Relaxed crystal structures

LiNi3AlO5 (C2/m), relaxed in HSE06:
{"group": "C2/m", "cell": {"a": 5.016, "b": 14.436, "c": 5.101, "beta": 110.44}, "sites": [["Li", "4g", 0, 0.2, 0], ["Ni", "2a", 0, 0, 0], ["Ni", "2d", 0, 0.5, 0.5], ["Ni", "4g", 0, 0.3947, 0], ["Ni", "4h", 0, 0.1015, 0.5], ["Al", "4h", 0, 0.2985, 0.5], ["O", "4i", 0.2478, 0, 0.7564], ["O", "8j", 0.2348, 0.3948, 0.7389], ["O", "8j", 0.2384, 0.295, 0.2817]]}

Ni4TiGeO8 (F-43m), relaxed in r2SCAN:
{"group": "F-43m", "cell": {"a": 8.272}, "sites": [["Ni", "16e", 0.6257, 0.6257, 0.6257], ["Ti", "4a", 0, 0, 0], ["Ge", "4c", 0.25, 0.25, 0.25], ["O", "16e", 0.3749, 0.3749, 0.3749], ["O", "16e", 0.8719, 0.8719, 0.8719]]}

Li3Ni4SbO8 (C2/m), relaxed in HSE06:
{"group": "C2/m", "cell": {"a": 10.152, "b": 5.998, "c": 5.994, "beta": 125.55}, "sites": [["Li", "2a", 0, 0, 0], ["Li", "4f", 0.25, 0.25, 0.5], ["Ni", "2b", 0, 0.5, 0], ["Ni", "2c", 0, 0, 0.5], ["Ni", "4e", 0.25, 0.25, 0], ["Sb", "2d", 0, 0.5, 0.5], ["O", "4i", 0.2498, 0, 0.7666], ["O", "4i", 0.262, 0, 0.2566], ["O", "8j", 0.0014, 0.2646, 0.2659]]}

Li3Ni4SbO8 (I4/mmm), relaxed in HSE06:
{"group": "I4/mmm", "cell": {"a": 5.889, "c": 8.451}, "sites": [["Sb", "2a", 0, 0, 0], ["Li", "2b", 0, 0, 0.5], ["Li", "4c", 0, 0.5, 0], ["Ni", "8f", 0.25, 0.25, 0.25], ["O", "8h", 0.2362, 0.2362, 0], ["O", "4e", 0, 0, 0.2389], ["O", "4d", 0, 0.5, 0.25]]}

LiNi3AlO5 (Cm), relaxed in HSE06:
{"group": "Cm", "cell": {"a": 9.181, "b": 4.091, "c": 6.446, "beta": 134.47}, "sites": [["Li", "2a", 0, 0, 0], ["Al", "2a", 0.3965, 0, 0.1916], ["Ni", "2a", 0.7934, 0, 0.3945], ["Ni", "2a", 0.2006, 0, 0.5981], ["Ni", "2a", 0.597, 0, 0.8037], ["O", "2a", 0.4884, 0, 0.0074], ["O", "2a", 0.8961, 0, 0.2009], ["O", "2a", 0.3115, 0, 0.3947], ["O", "2a", 0.6703, 0, 0.5597], ["O", "2a", 0.1206, 0, 0.8262]]}
